Relaxed structures from a DFT study of these cases:
- an O vacancy with added H near the interface of amorphous Al2O3 on amorphous SiO2
- an O vacancy near the interface of amorphous Al2O3 on amorphous SiO2

They can include metastable forms and reference structures, such as a clean host or a free molecule. Learned potentials proposed many of the starting structures, and made any amorphous part.

A periodic cell (Al52HO147Si35, charge +1), relaxed in r2SCAN:
235
Lattice="11 0 0 0 11 0 0 0 24.3453" pbc="T T T"
Al 2.394 8.385 0.038
Al 5.36 1.003 0.127
Al 2.505 2.911 0.143
O 2.884 6.338 0.206
Si 7.124 7.415 0.234
O 1.054 1.951 0.36
Si 8.906 5.157 0.407
O 4.195 8.703 0.353
O 4.083 2.166 0.51
Al 6.006 4.814 0.576
O 2.37 10.282 0.585
Al 0.87 0.211 0.728
Al 10.528 2.812 0.831
O 7.658 4.347 1.138
O 9.456 1.534 1.156
O 6.073 6.541 1.178
Al 9.848 7.763 1.212
O 8.088 8.31 1.234
O 9.545 6.041 1.65
Al 3.827 10.018 1.589
O 5.133 0.193 1.736
O 1.869 7.984 1.696
O 2.642 3.703 1.78
Al 2.391 6.305 1.939
O 5.444 4.113 2.079
Al 4.179 2.949 2.179
O 10.927 3.541 2.396
Al 8.509 1.262 2.533
O 0.619 10.866 2.484
O 10.51 8.539 2.581
Al 7.412 9.094 2.809
Al 1.254 9.194 2.846
O 7.495 10.836 2.766
Al 5.444 6.773 2.91
Al 7.133 4.104 2.988
Al 10.328 5.145 2.985
O 1.202 5.532 2.979
O 5.808 8.459 2.966
O 7.094 2.268 3.097
Al 5.935 0.859 3.248
Al 1.521 3.68 3.209
O 3.701 6.427 3.191
O 3.062 9.879 3.164
O 4.426 1.993 3.639
O 8.76 4.373 3.692
Al 0.325 0.872 3.894
O 9.603 1.35 3.939
O 1.665 1.99 3.905
O 6.358 5.606 3.95
O 8.388 8.404 4.082
O 10.151 6.28 4.311
Al 10.192 8.008 4.308
O 2.779 4.059 4.459
O 0.967 8.564 4.492
Al 3.866 10.292 4.659
O 5.552 10.832 4.675
Al 3.051 5.748 4.771
Al 3.169 2.33 4.992
Al 9.403 2.401 5.346
Al 9.115 5.215 5.326
O 10.875 3.343 5.362
O 0.248 10.896 5.437
O 3.007 0.531 5.608
O 3.555 8.814 5.601
Al 6.211 5.947 5.771
Al 7.877 8.227 5.782
O 4.384 5.721 5.891
Al 1.869 8.345 5.935
O 7.997 6.405 6.026
O 8.394 3.667 6.065
O 1.988 6.605 6.084
O 7.963 10.048 6.116
Al 6.49 0.041 6.217
O 6.096 7.742 6.157
O 9.835 8.354 6.182
Al 9.687 10.451 6.394
Al 1.596 0.134 6.568
O 6.546 1.679 6.605
O 9.492 1.262 6.691
O 3.53 2.952 6.728
O 10.297 5.501 6.709
Al 4.721 8.545 6.874
Al 10.954 3.936 6.977
O 6.113 4.601 7.041
Al 7.129 3.169 7.14
Al 4.351 4.526 7.308
O 1.671 9.498 7.341
O 5.594 10.009 7.271
O 1.518 4.243 7.646
Al 9.814 6.932 7.592
O 1.248 1.444 7.674
Al 1.799 5.958 7.745
O 10.092 10.504 8.15
Al 2.434 2.792 8.193
Al 10.491 1.322 8.286
O 10.158 3.116 8.356
O 3.429 5.817 8.435
O 0.457 6.935 8.479
O 8.762 8.115 8.536
O 3.982 8.728 8.513
O 8.727 5.704 8.765
O 7.436 3.269 8.94
O 4.375 3.661 9.021
Al 2.397 9.338 9.013
Al 5.677 9.601 9.004
Al 8.907 9.73 9.166
Al 9.024 4.056 9.315
Al 7.721 6.989 9.398
O 7.303 10.364 9.361
O 6.205 7.908 9.638
O 5.04 0.108 9.732
Al 5.954 3.641 9.837
O 1.925 2.772 9.897
O 2.389 10.831 9.96
O 10.832 1.036 10.139
Al 3.895 5.245 10.13
Al 0.719 6.639 10.262
O 1.869 8.116 10.289
O 5.745 5.294 10.42
Al 6.649 0.62 10.549
Al 1.588 1.272 10.785
O 9.627 9.812 10.776
O 9.738 4.135 10.901
O 8.307 1.119 10.958
O 5.984 2.399 11.104
O 4.017 6.804 11.117
O 7.829 6.797 11.146
H 10.256 8.521 11.107
Al 3.991 10.802 11.104
Si 9.707 0.391 11.192
Al 1.391 4.047 11.22
Al 5.866 6.993 11.246
O 10.352 7.498 11.286
O 3.243 4.229 11.613
Si 2.923 7.921 11.59
O 3.698 9.262 11.81
O 3.057 0.969 12.047
O 5.777 10.917 11.972
O 0.909 2.401 12.137
Si 9.006 7.094 12.232
O 7.56 4.035 12.316
Si 9.154 4.266 12.403
Si 6.42 2.97 12.62
O 10.264 0.57 12.693
O 0.881 4.948 12.668
O 1.997 7.368 12.773
O 6.032 7.77 12.81
O 9.331 5.751 13.021
Si 3.638 4.044 13.229
O 8.572 8.279 13.21
Si 10.802 1.997 13.296
O 5.238 3.859 13.261
O 9.696 3.143 13.387
Si 6.058 0.266 13.529
O 6.84 1.704 13.533
Si 1.632 5.998 13.607
Si 3.197 1.116 13.687
O 3.036 2.708 13.937
Si 7.053 8.437 13.859
O 3.072 5.325 14.037
O 4.616 0.545 14.194
O 6.856 10.037 14.16
O 2.097 0.203 14.419
O 0.167 1.762 14.838
O 0.679 6.455 14.799
O 7.029 7.729 15.298
Si 1.052 0.639 15.591
O 0.202 10.405 16.139
Si 10.975 6.544 16.24
O 9.786 5.458 16.443
O 10.332 8.016 16.452
O 1.862 1.31 16.788
Si 6.853 7.841 16.902
O 1.127 6.284 17.324
O 5.389 7.259 17.258
O 7.062 9.419 17.342
Si 10.669 9.37 17.267
O 8.133 1.192 17.611
O 7.802 6.738 17.602
O 1.686 3.731 17.658
Si 8.841 5.521 17.774
O 3.177 8.275 17.9
O 8.193 4.017 17.956
Si 1.868 2.206 18.116
O 9.423 9.988 18.061
Si 7.942 10.599 18.103
Si 1.851 5.213 18.275
O 3.412 5.651 18.29
Si 4.199 7.08 18.302
O 0.714 9.031 18.431
Si 8.001 2.527 18.6
O 3.292 2.007 18.862
O 9.765 6.046 19.003
Si 2.209 8.988 18.972
O 0.737 1.665 19.17
O 6.514 2.305 19.24
O 2.689 10.491 19.201
O 7.279 10.788 19.582
O 1.112 5.181 19.726
O 4.699 7.26 19.85
Si 3.332 0.771 19.915
O 9.048 2.426 19.859
Si 6.331 0.979 20.176
O 4.833 0.426 20.266
Si 10.675 5.704 20.3
O 2.318 8.119 20.338
Si 0.78 1.367 20.784
O 9.706 4.69 21.1
Si 3.645 7.526 21.061
O 2.356 1.159 21.173
Si 9.598 3.114 21.236
O 10.899 0.113 21.27
O 0.017 6.802 21.397
O 0.113 2.619 21.546
O 6.635 1.388 21.681
O 3.358 6.202 21.926
O 4.286 8.639 22.043
O 9.92 8.941 22.116
O 8.638 2.771 22.486
Si 10.073 10.483 22.53
Si 0.024 7.854 22.606
O 8.62 0.15 22.75
Si 7.728 1.486 22.849
O 1.529 8.352 22.917
O 2.488 4.069 23.253
Si 3.429 5.364 23.301
Si 5.05 9.151 23.336
O 5.128 10.723 23.368
O 6.46 8.358 23.493
O 4.961 4.91 23.599
O 8.003 6.228 23.874
O 10.823 10.505 23.946
O 10.504 7.342 24.052
O 6.896 1.724 24.215
O 10.027 4.189 24.221

A periodic cell (Al52HO147Si35, charge +1), relaxed in r2SCAN:
235
Lattice="11 0 0 0 11 0 0 0 24.3453" pbc="T T T"
Al 2.39 8.399 0.027
Al 5.362 1 0.118
Al 2.507 2.909 0.128
O 2.882 6.339 0.183
Si 7.135 7.413 0.232
O 4.194 8.703 0.342
O 1.055 1.953 0.368
Si 8.915 5.155 0.41
O 4.08 2.158 0.502
Al 6.014 4.807 0.569
O 2.373 10.288 0.59
Al 0.872 0.215 0.743
Al 10.53 2.812 0.843
O 7.667 4.348 1.142
O 9.461 1.536 1.181
O 6.078 6.537 1.164
Al 9.86 7.758 1.208
O 8.101 8.306 1.234
Al 3.835 10.014 1.586
O 5.142 0.189 1.727
O 9.554 6.038 1.655
O 1.865 7.986 1.681
O 2.645 3.708 1.762
Al 2.39 6.307 1.914
O 5.448 4.104 2.068
Al 4.18 2.945 2.168
O 10.927 3.549 2.406
O 0.617 10.864 2.498
Al 8.514 1.265 2.559
O 10.518 8.527 2.583
Al 7.424 9.09 2.811
Al 1.258 9.191 2.845
O 7.504 10.834 2.776
Al 5.445 6.774 2.89
O 5.819 8.457 2.949
Al 7.136 4.104 2.988
Al 10.328 5.148 3
O 1.213 5.541 2.98
O 7.093 2.268 3.101
Al 5.934 0.855 3.244
Al 1.531 3.682 3.192
O 3.701 6.434 3.16
O 3.066 9.869 3.161
O 4.42 1.985 3.626
O 8.759 4.376 3.711
Al 0.323 0.871 3.911
O 1.657 1.996 3.903
O 6.356 5.609 3.929
O 9.603 1.357 3.969
O 8.397 8.397 4.086
O 10.169 6.271 4.338
Al 10.2 8.001 4.311
O 2.784 4.061 4.438
O 0.969 8.576 4.497
Al 3.029 5.759 4.734
Al 3.858 10.289 4.66
O 5.547 10.809 4.656
Al 3.166 2.332 4.981
Al 9.118 5.207 5.349
Al 9.408 2.39 5.392
O 10.876 3.332 5.415
O 0.247 10.909 5.464
O 3.002 0.534 5.605
O 3.555 8.816 5.609
Al 6.2 5.96 5.744
O 4.373 5.737 5.842
Al 7.881 8.217 5.787
Al 1.868 8.351 5.942
O 7.983 6.397 6.008
O 8.391 3.66 6.099
O 1.977 6.604 6.07
O 7.979 10.039 6.112
Al 6.497 0.018 6.187
O 6.094 7.749 6.155
O 9.851 8.345 6.19
Al 9.695 10.441 6.431
O 6.526 1.669 6.514
Al 1.601 0.15 6.589
O 9.485 1.254 6.74
O 3.525 2.962 6.702
O 10.278 5.493 6.752
Al 4.723 8.552 6.885
Al 10.978 3.943 7.019
O 6.083 4.602 7.006
Al 7.06 3.154 7.085
Al 4.324 4.554 7.258
O 1.677 9.506 7.348
O 5.603 10.017 7.267
Al 9.859 6.972 7.599
O 1.26 1.459 7.708
O 1.544 4.253 7.685
Al 1.828 5.974 7.745
Al 2.495 2.808 8.231
O 10.118 10.492 8.184
Al 10.497 1.31 8.312
O 10.149 3.124 8.401
O 3.48 5.868 8.385
O 0.497 6.948 8.462
O 8.768 8.125 8.523
O 3.991 8.757 8.523
O 8.694 5.701 8.785
O 7.337 3.235 8.901
O 4.284 3.649 8.991
Al 2.398 9.344 9.023
Al 5.693 9.626 9.004
Al 8.896 4.045 9.197
Al 8.932 9.72 9.225
O 7.317 10.403 9.349
Al 7.737 7.021 9.415
O 6.219 7.938 9.645
O 5.038 0.135 9.73
Al 5.858 3.627 9.825
O 1.94 2.756 9.933
O 2.376 10.841 9.97
Al 3.862 5.319 10.113
O 10.78 1.102 10.188
Al 0.719 6.689 10.262
O 1.906 8.12 10.292
O 5.707 5.287 10.382
Al 6.654 0.635 10.548
Al 1.57 1.261 10.809
O 9.536 9.864 10.834
H 10.117 3.098 10.897
O 9.606 3.935 10.91
O 8.277 1.218 10.998
O 5.929 2.425 11.126
O 4.038 6.834 11.132
O 7.799 6.758 11.15
O 10.339 7.243 11.146
Al 3.989 10.818 11.107
Si 9.642 0.398 11.234
Al 1.547 4.071 11.223
Al 5.89 6.997 11.251
Si 2.935 7.944 11.605
O 3.324 4.218 11.661
O 3.695 9.291 11.837
O 5.777 10.925 11.964
O 3.037 0.97 12.066
O 0.873 2.425 12.144
Si 9.089 7.114 12.126
O 7.508 4.042 12.363
Si 9.068 4.279 12.536
Si 6.373 2.956 12.648
O 0.901 4.952 12.623
O 10.222 0.606 12.731
O 2.019 7.372 12.787
O 6.044 7.774 12.814
O 9.303 5.762 13.013
O 8.615 8.262 13.15
Si 10.807 1.998 13.338
Si 3.645 4.038 13.292
O 9.695 3.152 13.434
O 5.24 3.845 13.365
Si 6.069 0.241 13.526
O 6.832 1.693 13.54
Si 1.618 6.004 13.594
Si 3.201 1.098 13.706
Si 7.118 8.421 13.824
O 3.029 2.689 13.965
O 3.038 5.313 14.075
O 6.898 10.025 14.133
O 4.623 0.517 14.194
O 2.1 0.194 14.447
O 0.63 6.444 14.763
O 0.187 1.775 14.872
O 7.097 7.729 15.278
Si 1.063 0.635 15.621
Si 10.956 6.544 16.217
O 0.203 10.406 16.158
O 9.769 5.457 16.432
O 10.322 8.016 16.449
O 1.868 1.304 16.82
Si 6.872 7.848 16.874
O 5.393 7.291 17.213
O 1.13 6.28 17.279
O 7.08 9.426 17.321
Si 10.669 9.36 17.277
O 8.147 1.191 17.614
O 7.789 6.736 17.606
O 1.706 3.739 17.658
Si 8.834 5.522 17.771
O 3.196 8.316 17.898
O 8.191 4.016 17.958
Si 1.878 2.219 18.137
O 9.432 9.983 18.081
Si 7.952 10.597 18.1
Si 1.863 5.233 18.248
O 3.421 5.683 18.249
Si 4.215 7.108 18.273
O 0.719 9.005 18.432
Si 8.004 2.525 18.602
O 3.302 2.015 18.88
O 9.77 6.05 18.988
Si 2.213 8.996 18.979
O 0.745 1.701 19.199
O 6.516 2.296 19.237
O 2.653 10.508 19.23
O 7.279 10.779 19.574
O 1.132 5.219 19.703
O 4.72 7.263 19.823
Si 3.332 0.778 19.931
O 9.05 2.431 19.863
Si 6.331 0.967 20.17
O 4.833 0.408 20.257
Si 10.691 5.723 20.282
O 2.34 8.112 20.332
Si 0.788 1.371 20.807
Si 3.671 7.518 21.042
O 9.745 4.696 21.088
O 2.37 1.186 21.195
Si 9.592 3.126 21.239
O 10.943 0.087 21.278
O 0.013 6.832 21.375
O 0.085 2.592 21.59
O 6.63 1.373 21.676
O 3.38 6.193 21.907
O 4.308 8.627 22.031
O 9.902 8.951 22.142
O 8.59 2.83 22.469
Si 10.089 10.495 22.539
Si 0.019 7.862 22.602
O 8.657 0.209 22.737
Si 7.723 1.515 22.838
O 1.523 8.369 22.906
O 2.495 4.066 23.236
Si 3.436 5.361 23.286
Si 5.058 9.148 23.329
O 5.131 10.72 23.36
O 6.472 8.363 23.495
O 4.966 4.903 23.594
O 8.016 6.226 23.874
O 10.516 7.329 24.048
O 10.824 10.506 23.962
O 6.892 1.736 24.206
O 10.033 4.182 24.224

A periodic cell (Al52HO147Si35, charge +1), relaxed in r2SCAN:
235
Lattice="11 0 0 0 11 0 0 0 24.3453" pbc="T T T"
Al 2.388 8.409 0.039
Al 5.362 1.013 0.125
Al 2.503 2.916 0.141
O 2.883 6.348 0.202
Si 7.125 7.425 0.239
O 1.049 1.962 0.369
Si 8.908 5.167 0.415
O 4.19 8.719 0.353
O 4.082 2.173 0.51
Al 6.008 4.821 0.584
O 2.365 10.298 0.595
Al 0.861 0.223 0.743
Al 10.523 2.822 0.843
O 7.661 4.357 1.147
O 9.458 1.541 1.18
O 6.074 6.55 1.18
Al 9.85 7.772 1.212
O 8.091 8.32 1.239
Al 3.826 10.031 1.595
O 5.136 0.204 1.736
O 9.546 6.053 1.658
O 1.865 7.999 1.695
O 2.643 3.714 1.774
Al 2.39 6.32 1.93
O 5.445 4.119 2.084
Al 4.179 2.957 2.178
O 10.923 3.558 2.407
O 0.608 10.875 2.499
Al 8.509 1.271 2.557
O 10.507 8.543 2.586
Al 7.412 9.101 2.817
O 7.495 10.844 2.779
Al 5.446 6.784 2.91
Al 1.25 9.205 2.853
Al 7.136 4.114 2.996
Al 10.327 5.162 2.996
O 1.208 5.547 2.982
O 5.805 8.471 2.963
O 7.092 2.279 3.106
Al 1.525 3.689 3.198
O 3.702 6.438 3.178
O 3.059 9.893 3.17
Al 5.931 0.868 3.252
O 4.418 2.002 3.639
O 8.762 4.39 3.705
Al 0.319 0.882 3.913
O 1.659 1.999 3.896
O 6.364 5.619 3.949
O 9.597 1.359 3.966
O 8.378 8.397 4.09
O 10.161 6.286 4.333
Al 10.185 8.016 4.314
O 2.771 4.066 4.456
O 0.956 8.587 4.5
Al 3.035 5.761 4.749
Al 3.857 10.306 4.669
O 5.544 10.847 4.679
Al 3.154 2.338 4.989
Al 9.113 5.218 5.341
Al 9.409 2.383 5.394
O 10.89 3.301 5.424
O 0.24 10.921 5.465
O 2.994 0.547 5.615
O 3.545 8.82 5.6
Al 6.208 5.954 5.769
Al 7.87 8.234 5.797
O 4.382 5.715 5.855
Al 1.858 8.358 5.941
O 7.995 6.407 6.044
O 8.399 3.666 6.082
O 1.98 6.61 6.062
O 7.958 10.055 6.114
Al 6.488 0.051 6.222
O 6.086 7.743 6.16
O 9.831 8.365 6.181
Al 9.683 10.435 6.429
Al 1.59 0.159 6.592
O 6.536 1.69 6.62
O 9.475 1.252 6.745
O 3.503 2.962 6.733
O 10.288 5.493 6.733
Al 4.709 8.55 6.874
Al 10.944 3.93 7.023
O 6.097 4.602 7.046
Al 7.127 3.178 7.151
Al 4.328 4.535 7.263
O 1.672 9.518 7.344
O 5.572 10.019 7.254
Al 9.809 6.949 7.592
O 1.25 1.452 7.732
O 1.509 4.254 7.697
Al 1.778 5.979 7.729
Al 2.439 2.811 8.234
O 10.096 10.475 8.18
Al 10.473 1.295 8.327
O 10.16 3.108 8.414
O 3.436 5.867 8.371
O 0.466 6.998 8.424
O 8.716 8.112 8.501
O 3.974 8.743 8.515
O 8.75 5.69 8.831
O 7.424 3.287 8.957
O 4.316 3.686 9.022
Al 2.385 9.35 9.017
Al 5.672 9.617 8.99
Al 8.896 9.707 9.21
O 7.286 10.402 9.305
Al 9.021 4.042 9.37
Al 7.725 6.99 9.425
O 6.203 7.94 9.645
O 5.011 0.127 9.711
Al 5.93 3.672 9.823
O 1.921 2.792 9.987
Al 3.917 5.348 10.04
O 2.363 10.84 9.983
O 10.79 1.042 10.176
Al 0.636 6.731 10.223
O 5.742 5.341 10.346
O 1.89 8.109 10.27
Al 6.633 0.636 10.499
Al 1.525 1.249 10.828
O 9.46 9.876 10.828
O 8.251 1.249 10.907
O 9.901 4.074 10.959
O 5.893 2.427 11.093
H 3.199 3.288 11.133
Al 0.873 4.076 11.091
O 4.01 6.796 11.14
Al 3.979 10.81 11.094
Si 9.597 0.418 11.203
O 7.782 6.793 11.168
O 10.317 7.303 11.179
Al 5.886 7.033 11.257
O 3.454 4.125 11.589
Si 2.909 7.93 11.585
O 3.684 9.273 11.81
O 5.783 10.923 11.938
O 3.064 1.003 12.047
O 7.616 3.974 12.139
O 0.828 2.368 12.169
Si 9.069 7.124 12.155
Si 9.17 4.29 12.451
Si 6.46 2.956 12.574
O 0.931 4.904 12.64
O 10.097 0.612 12.729
O 1.987 7.37 12.768
O 6.014 7.797 12.825
O 9.271 5.768 13.034
O 8.595 8.269 13.182
Si 10.726 1.98 13.339
O 5.348 3.875 13.321
Si 3.746 4.022 13.291
Si 6.092 0.253 13.495
O 6.876 1.695 13.488
O 9.68 3.189 13.472
Si 1.651 5.981 13.562
Si 3.227 1.105 13.691
Si 7.097 8.432 13.837
O 3.134 5.344 13.944
O 3.101 2.704 13.954
O 6.896 10.04 14.135
O 4.651 0.535 14.172
O 2.115 0.213 14.419
O 0.729 6.371 14.797
O 0.142 1.723 14.862
O 7.055 7.735 15.286
Si 1.065 0.623 15.598
O 0.251 10.368 16.143
Si 0.011 6.507 16.228
O 9.821 5.426 16.443
O 10.374 7.983 16.424
O 1.876 1.312 16.784
Si 6.879 7.83 16.887
O 1.159 6.269 17.324
O 5.419 7.24 17.257
Si 10.696 9.33 17.257
O 7.079 9.407 17.342
O 8.169 1.173 17.61
O 7.834 6.725 17.58
O 1.709 3.723 17.673
Si 8.867 5.504 17.767
O 3.205 8.263 17.898
O 8.214 4.002 17.95
O 9.446 9.954 18.04
Si 1.885 2.194 18.122
Si 7.97 10.579 18.097
Si 1.878 5.206 18.286
O 3.44 5.641 18.298
Si 4.229 7.07 18.304
O 0.731 8.992 18.431
Si 8.026 2.511 18.594
O 3.31 1.99 18.863
O 9.784 6.031 19
Si 2.228 8.97 18.967
O 0.754 1.649 19.173
O 6.535 2.284 19.224
O 2.697 10.477 19.188
O 7.311 10.773 19.578
O 1.136 5.185 19.735
Si 3.351 0.749 19.91
O 9.068 2.419 19.858
O 4.726 7.257 19.852
O 4.855 0.4 20.248
Si 6.352 0.96 20.164
Si 10.694 5.701 20.301
O 2.34 8.108 20.336
Si 0.798 1.351 20.788
O 9.733 4.682 21.103
Si 3.667 7.523 21.06
O 2.376 1.135 21.171
Si 9.619 3.106 21.235
O 10.912 0.104 21.282
O 0.022 6.808 21.395
O 0.134 2.608 21.546
O 6.648 1.382 21.667
O 3.374 6.202 21.926
O 4.296 8.643 22.042
O 9.916 8.939 22.129
O 8.654 2.766 22.481
Si 10.076 10.481 22.541
Si 0.027 7.854 22.608
O 8.624 0.15 22.756
Si 7.732 1.488 22.842
O 1.529 8.365 22.914
O 2.489 4.075 23.251
Si 3.432 5.369 23.303
Si 5.051 9.162 23.338
O 5.128 10.734 23.365
O 6.462 8.37 23.5
O 4.962 4.911 23.607
O 8.006 6.238 23.88
O 10.819 10.506 23.961
O 10.514 7.339 24.057
O 6.896 1.736 24.203
O 10.024 4.195 24.228

A periodic cell (Al52HO147Si35, charge +3), relaxed in HSE06:
235
Lattice="11 0 0 0 11 0 0 0 24.3453" pbc="T T T"
Al 5.398 1.02 0.083
Al 2.518 2.892 0.083
O 2.885 6.341 0.152
Si 7.129 7.443 0.238
O 4.136 8.773 0.301
O 1.04 1.973 0.36
Si 8.921 5.193 0.416
O 4.093 2.149 0.481
Al 6.025 4.831 0.576
O 2.274 10.328 0.58
Al 0.755 0.252 0.768
Al 10.536 2.847 0.858
O 7.68 4.387 1.163
O 6.074 6.564 1.164
Al 9.867 7.788 1.159
O 8.104 8.322 1.245
O 9.55 1.522 1.279
Al 3.773 10.107 1.51
O 1.836 7.999 1.641
O 5.161 0.187 1.693
O 2.663 3.717 1.703
O 9.575 6.077 1.653
Al 2.413 6.34 1.863
Al 4.193 2.953 2.132
O 5.469 4.107 2.073
O 10.939 3.619 2.406
O 0.575 10.864 2.534
Al 8.547 1.27 2.624
O 10.507 8.513 2.57
Al 7.459 9.09 2.837
Al 1.24 9.203 2.805
O 7.526 10.839 2.82
Al 5.469 6.782 2.877
Al 7.169 4.109 2.977
Al 10.345 5.202 2.995
O 1.276 5.582 3.002
O 5.882 8.434 3.043
O 7.113 2.274 3.105
Al 1.564 3.703 3.111
O 3.724 6.467 3.107
O 3.049 9.892 3.102
Al 5.945 0.856 3.208
O 4.404 1.958 3.581
O 8.787 4.42 3.729
O 1.638 2.014 3.834
O 6.394 5.625 3.918
Al 0.331 0.865 3.951
O 9.615 1.353 4.06
O 8.428 8.417 4.147
O 2.822 4.061 4.349
Al 10.204 8.005 4.295
O 10.215 6.275 4.383
O 0.932 8.635 4.488
Al 3.001 5.767 4.622
Al 3.83 10.334 4.584
O 5.531 10.811 4.636
Al 3.114 2.331 4.899
Al 9.159 5.189 5.363
Al 9.519 2.293 5.542
O 3.531 8.842 5.54
O 2.967 0.541 5.568
O 0.248 10.919 5.555
O 0.036 3.113 5.655
Al 6.203 5.931 5.694
O 4.353 5.754 5.762
Al 7.92 8.193 5.841
Al 1.853 8.377 5.9
O 1.953 6.627 6.016
O 8.512 3.621 6.127
O 8.025 6.364 6.09
Al 6.48 10.998 6.145
O 7.943 9.992 6.222
O 6.119 7.699 6.261
O 9.835 8.324 6.28
O 6.571 1.628 6.502
Al 9.699 10.363 6.523
Al 1.626 0.192 6.633
O 3.368 2.976 6.598
O 6.06 4.495 6.818
O 10.359 5.451 6.789
Al 4.707 8.556 6.758
O 9.476 1.161 6.889
Al 7.118 3.121 7.017
Al 4.296 4.472 7.08
Al 0.006 3.886 7.173
O 5.449 10.058 7.233
O 1.756 9.508 7.376
Al 9.732 6.878 7.636
Al 1.793 5.989 7.659
O 1.341 1.404 7.889
O 1.544 4.28 7.927
O 3.494 5.957 8.248
Al 2.604 2.838 8.299
O 10.133 10.373 8.286
Al 10.528 1.231 8.399
O 10.189 3.044 8.537
O 0.499 6.978 8.506
O 3.964 8.476 8.501
O 8.56 8.031 8.597
O 4.302 3.546 8.737
O 7.341 3.265 8.816
O 8.836 5.659 8.885
Al 5.746 9.825 8.932
Al 2.394 9.268 9.033
Al 8.841 9.661 9.249
Al 8.911 3.947 9.314
Al 4.623 6.834 9.274
O 7.303 10.552 9.278
Al 7.572 6.765 9.445
Al 5.809 3.853 9.518
O 6.042 5.671 9.466
O 4.987 0.209 9.722
O 6.047 8.153 9.714
O 2.15 2.685 10.144
O 2.4 10.693 10.076
O 10.837 0.982 10.27
Al 0.511 6.92 10.262
O 2.017 7.937 10.398
Al 6.634 0.838 10.464
H 10.669 4.85 10.812
O 0.658 5.188 10.753
Al 1.564 1.132 10.86
O 8.255 1.384 10.904
O 5.911 2.695 10.945
O 9.301 9.941 10.893
O 9.418 4.147 10.991
O 4.333 6.85 11.102
Si 9.541 0.472 11.236
O 7.671 7.029 11.241
O 10.263 7.504 11.228
Al 4.027 10.838 11.153
Al 1.497 3.762 11.377
Al 5.985 7.685 11.494
Si 3.124 7.844 11.649
O 3.888 9.211 11.75
O 5.799 0.092 11.934
O 2.999 0.905 12.173
Si 9.031 7.268 12.212
O 0.809 2.397 12.273
Si 6.164 3.158 12.511
O 7.303 4.269 12.538
Si 8.906 4.378 12.518
O 9.999 0.696 12.769
O 2.249 4.594 12.804
O 2.413 7.226 12.943
O 4.827 3.96 12.962
O 9.28 5.865 12.983
O 6.058 8.229 13.078
O 8.664 8.407 13.272
Si 10.617 2.047 13.396
Si 6.057 0.388 13.524
O 6.518 1.951 13.51
O 9.625 3.306 13.458
Si 3.168 0.944 13.832
Si 3.495 3.974 13.826
Si 2.064 5.975 13.901
Si 7.255 8.743 14.031
O 4.593 0.31 14.206
O 7.105 10.373 14.171
O 3.117 2.512 14.308
O 1.987 0.103 14.481
O 0.688 6.199 14.629
O 3.274 5.284 14.767
O 0.095 1.776 14.885
O 7.205 7.987 15.417
Si 0.946 0.615 15.643
Si 0.011 6.438 16.149
O 0.059 10.405 16.144
O 10.478 7.949 16.314
O 9.786 5.416 16.36
O 1.804 1.264 16.802
Si 6.9 7.867 17.005
O 1.222 6.161 17.143
O 5.441 7.217 17.211
Si 10.682 9.274 17.244
O 7.015 9.41 17.543
O 7.847 6.701 17.588
O 8.25 1.11 17.659
O 1.72 3.673 17.665
Si 8.874 5.468 17.731
O 8.251 3.959 17.898
O 3.232 8.231 17.855
Si 1.88 2.152 18.142
O 9.42 9.789 18.078
Si 1.916 5.174 18.218
O 3.472 5.61 18.215
Si 8.007 10.548 18.213
Si 4.252 7.038 18.268
O 0.786 8.968 18.349
Si 8.073 2.483 18.593
O 3.324 1.95 18.83
O 9.84 5.994 18.915
Si 2.271 8.949 18.933
O 0.768 1.615 19.201
O 6.573 2.272 19.192
O 2.734 10.452 19.167
O 1.181 5.249 19.657
O 7.402 10.813 19.697
O 4.752 7.215 19.808
Si 3.385 0.723 19.893
O 9.108 2.438 19.851
O 4.896 0.392 20.212
Si 6.378 0.99 20.185
Si 10.733 5.72 20.243
O 2.384 8.087 20.294
Si 0.835 1.332 20.818
Si 3.708 7.501 21.026
O 9.807 4.691 21.059
O 2.42 1.115 21.157
Si 9.666 3.121 21.223
O 10.967 0.094 21.348
O 0.011 6.864 21.306
O 0.169 2.603 21.547
O 6.615 1.48 21.677
O 3.412 6.189 21.896
O 4.337 8.629 21.996
O 9.875 8.95 22.119
O 8.68 2.803 22.457
Si -0.001 7.865 22.558
Si 10.054 10.482 22.554
O 8.62 0.2 22.702
Si 7.742 1.539 22.816
O 1.493 8.39 22.869
O 2.524 4.056 23.203
Si 3.455 5.357 23.274
Si 5.046 9.176 23.304
O 5.123 10.748 23.328
O 6.455 8.399 23.523
O 4.979 4.905 23.605
O 8.006 6.251 23.887
O 10.499 7.315 24.002
O 10.728 10.468 24.012
O 6.936 1.749 24.2
O 10.015 4.197 24.238
Al 2.34 8.463 24.338
